Relaxed structures from a DFT study of an N vacancy near the interface of Al2O3 on Al0.25Ga0.75N(0001)

They can include metastable forms and reference structures, such as a clean host or a free molecule. Learned potentials proposed many of the starting structures, and made any amorphous part.

A reaction's end (Al71Ga56H5N74O79, charge +2), relaxed in HSE06:
285
Lattice="11.4785 0 0 -0.4415 11.47 0 -0.3357 -0.4538 23.5157" pbc="T T T"
N 3.488 0.884 0.031
N 5.576 3.182 0.058
N 2.526 4.003 0.112
N 10.944 4.795 0.108
N 7.838 5.496 0.076
N 0.796 10.088 0.072
N 0.35 1.681 0.205
N 8.72 2.399 0.156
N 4.707 6.289 0.204
N 6.918 8.591 0.192
N 6.537 0.16 0.318
N 1.729 7.082 0.287
N 10.036 7.843 0.333
N 3.942 9.327 0.254
N 9.116 10.921 0.335
Al 5.183 1.461 0.694
Ga 2.176 2.189 0.689
Ga 10.468 3.012 0.733
Ga 7.346 3.721 0.67
Ga 4.315 4.466 0.749
Ga 2.56 10.611 0.724
Ga 1.213 5.252 0.785
Ga 9.566 5.996 0.793
Ga 6.533 6.761 0.768
Al 3.485 7.569 0.833
Ga 0.347 8.348 0.833
Al 5.662 9.832 0.848
Ga 10.953 11.338 0.791
Al 8.283 0.72 0.87
Ga 8.66 9.091 0.887
N 5.184 1.394 2.665
N 2.148 2.172 2.688
N 10.509 2.971 2.702
N 7.396 3.727 2.688
N 4.306 4.49 2.725
N 6.516 6.797 2.734
N 3.393 7.557 2.731
N 5.651 9.889 2.747
N 2.538 10.655 2.733
N 8.239 0.68 2.76
N 1.232 5.303 2.754
N 9.607 6.012 2.76
N 0.384 8.307 2.805
N 8.717 9.089 2.813
N 10.949 11.369 2.769
Al 3.464 0.939 3.198
Al 6.504 0.176 3.312
Ga 0.354 1.714 3.324
Ga 8.728 2.478 3.336
Ga 5.637 3.206 3.285
Ga 2.543 3.982 3.324
Ga 7.827 5.504 3.34
Ga 4.75 6.28 3.337
Ga 3.87 9.349 3.324
Ga 10.943 4.75 3.366
Al 1.682 7.039 3.358
Ga 10.049 7.799 3.363
Ga 6.946 8.572 3.389
Ga 0.792 10.098 3.351
Ga 9.151 10.883 3.371
H 2.239 0.617 4.836
N 6.505 0.168 5.228
N 3.19 0.823 5.19
N 0.319 1.711 5.309
N 8.772 2.471 5.305
N 5.63 3.22 5.26
N 2.537 4 5.291
N 10.925 4.702 5.335
N 7.809 5.548 5.302
N 4.793 6.31 5.302
N 1.661 7.056 5.266
N 10.034 7.843 5.322
N 6.987 8.561 5.347
N 3.841 9.363 5.288
N 9.174 10.83 5.334
Ga 8.298 0.682 5.925
Ga 5.346 1.488 5.949
Al 10.483 2.962 5.946
Ga 7.426 3.752 5.913
Ga 4.313 4.52 5.896
Ga 9.599 6.018 5.92
Al 6.528 6.803 5.907
Ga 3.435 7.555 5.922
Ga 0.326 8.299 5.933
Al 8.728 9.077 5.931
Ga 5.646 9.848 5.92
Ga 11.347 -0.068 5.973
Ga 2.028 2.315 6.03
Ga 1.204 5.271 5.954
Al 2.634 10.555 5.995
N 5.139 1.438 7.834
N 4.264 4.495 7.829
N 6.531 6.805 7.792
N 8.749 9.097 7.819
N 2.557 10.595 7.833
N -0.052 -0.058 7.905
N 8.276 0.701 7.874
N 10.494 2.9 7.851
N 7.428 3.696 7.859
N 1.246 5.232 7.921
N 9.616 6.011 7.856
N 3.431 7.619 7.864
N 0.348 8.328 7.862
N 5.577 9.873 7.856
N 2.049 2.241 7.95
Ga 4.762 6.298 8.426
Ga 6.96 8.61 8.448
Ga 6.5 0.177 8.519
Ga 3.38 0.927 8.532
Al 8.742 2.448 8.465
Ga 5.621 3.25 8.456
Al 2.571 3.993 8.511
Ga 10.901 4.719 8.516
Ga 7.838 5.523 8.475
Ga 1.68 7.054 8.516
Ga 10.047 7.79 8.511
Al 3.865 9.358 8.494
Ga 9.182 10.875 8.51
Al 0.314 1.693 8.568
Ga 0.793 10.085 8.566
N 8.773 2.467 10.34
N 4.767 6.277 10.337
N 5.599 3.267 10.374
N 2.65 3.985 10.402
N 7.808 5.535 10.415
N 10.063 7.76 10.446
N 6.936 8.701 10.372
N 3.852 9.412 10.37
N 9.216 10.883 10.442
N 6.453 0.207 10.46
N 3.362 0.892 10.476
N 0.298 1.678 10.498
N 10.873 4.697 10.474
N 1.69 7.033 10.474
N 0.846 10.043 10.504
Ga 7.404 3.715 10.928
Ga 1.228 5.205 10.906
Ga 5.12 1.514 11.046
Al 4.384 4.562 11.004
Ga 6.503 6.865 10.973
Ga 3.493 7.594 10.987
Ga 8.746 9.105 11.012
Al 5.593 9.906 11.004
Ga 8.28 0.688 11.066
Ga 2.078 2.235 11.089
Al 10.451 2.933 11.056
Al 2.551 10.598 11.123
Ga -0.065 -0.185 11.206
Ga 9.535 6.011 11.183
Ga 0.335 8.252 11.164
H 8.312 0.685 12.601
O 7.332 3.353 12.747
O 1.16 4.996 12.724
O 6.608 7.361 12.725
O 5.326 9.917 12.734
O 4.728 2.025 12.844
O 4.748 4.764 12.757
O 3.885 7.48 12.777
O 9.081 8.954 12.822
O 10.399 2.981 12.871
O 2.587 10.784 12.905
O 1.871 2.433 12.993
O 9.005 6.111 13.005
O 0.242 7.868 13.047
O -0.238 10.723 12.992
Al 5.691 3.378 13.639
Al 8.166 7.648 13.57
Al 0.497 3.579 13.684
Al 5.33 8.303 13.707
Al 8.749 2.848 13.764
Al 4.005 6.042 13.807
Al 0.845 6.372 13.801
Al 4.156 10.745 13.848
Al 3.318 2.161 13.994
Al 10.581 9.185 13.966
Al 1.14 11.145 14.2
O 8.7 1.272 14.618
O -0.36 5.338 14.591
O 2.422 6.167 14.653
O 5.556 0.407 14.817
O 4.158 3.523 14.846
Al 9.339 5.702 14.8
O 6.977 8.566 14.757
O 5.116 6.787 14.916
O 4.248 9.311 14.871
O 3.115 0.668 14.983
O 9.61 7.598 14.985
O 0.451 0.79 15.079
O 6.71 2.91 15.081
O 9.032 3.955 15.057
O 0.746 9.633 15.121
O 9.484 10.193 15.12
Al 10.174 0.445 15.27
Al 7.058 1.081 15.441
O 0.85 3.348 15.409
O 7.532 5.856 15.528
Al 8.014 9.546 15.848
Al 6.522 7.241 16.013
Al 7.509 4.142 16.185
Al -0.113 4.741 16.335
Al 4.532 0.751 16.358
Al 2.366 6.349 16.424
O 7.283 11.015 16.415
Al 0.553 1.932 16.565
Al 4.354 3.856 16.59
Al 4.037 9.029 16.559
O 2.525 8.099 16.737
O 10.314 1.293 16.785
O 9.755 5.688 16.819
Al 0.993 9.098 16.774
O 0.743 6.154 16.851
Al 9.653 7.468 16.911
O 6.161 1.338 17.037
O 7.997 8.172 16.981
O 3.818 2.259 17.128
O 5.932 4.419 17.224
O 5.317 7.948 17.228
O 3.267 5.106 17.297
O 10.809 8.774 17.304
O 3.958 10.66 17.304
O -0.198 3.419 17.565
O 8.492 3.708 17.673
Al 7.167 0.289 17.936
O 1.519 1.337 18.013
Al 9.61 2.387 17.96
O 1.565 9.802 18.364
Al 9.081 5.246 18.563
O 8.489 1.105 18.659
Al 3.244 2.225 18.796
O 9.728 7.103 18.865
Al 5.067 7.585 18.947
Al 5.885 4.547 19.04
Al 10.282 9.217 18.971
Al 1.521 -0.088 19.103
O 5.903 10.708 19.094
O 2.106 3.589 19.239
Al 2.924 5.222 19.243
O 8.688 10.017 19.24
Al 4.086 10.569 19.212
O -0.632 10.928 19.185
Al 0.276 3.357 19.343
O 4.647 5.922 19.312
O 3.741 8.732 19.281
O 1.676 6.563 19.356
O 3.395 0.523 19.482
O 10.552 2.063 19.488
O 4.782 3.195 19.525
O 10.635 4.835 19.528
Al 1.941 8.365 19.525
Al 9.846 0.393 19.57
O 7.52 5.12 19.577
Al -0.186 6.574 19.699
Al 7.106 9.607 19.732
O 6.487 8.018 19.819
O 0.111 8.434 19.962
O 1.579 -0.35 21.028
O 6.699 1.989 21.238
O 0.537 3.514 21.229
O 3.035 5.045 21.177
O 3.983 10.531 21.201
O 9.288 0.528 21.301
O 3.408 2.199 21.444
Al 5.215 2.855 21.384
O 5.785 4.671 21.433
O 2.038 8.582 21.352
Al 3.182 0.373 21.527
O 8.918 3.763 21.483
Al 7.578 5.041 21.5
O 10.815 6.292 21.468
O 7.227 9.673 21.508
O 8.01 6.837 21.616
O 4.819 7.555 21.612
O 10.021 9.194 21.645
Al 0.465 9.512 21.613
Al 2.235 3.554 21.728
Al 10.58 4.465 21.684
Al 6.618 7.989 21.749
Al 8.321 2.035 21.764
Al 4.463 5.809 21.841
Al 3.665 8.917 21.887
Al 9.62 7.456 22.013
Al 8.742 10.392 22.02
H -0.001 1.201 22.7
H 6.235 -0.321 22.809
H 1.361 6.655 22.783
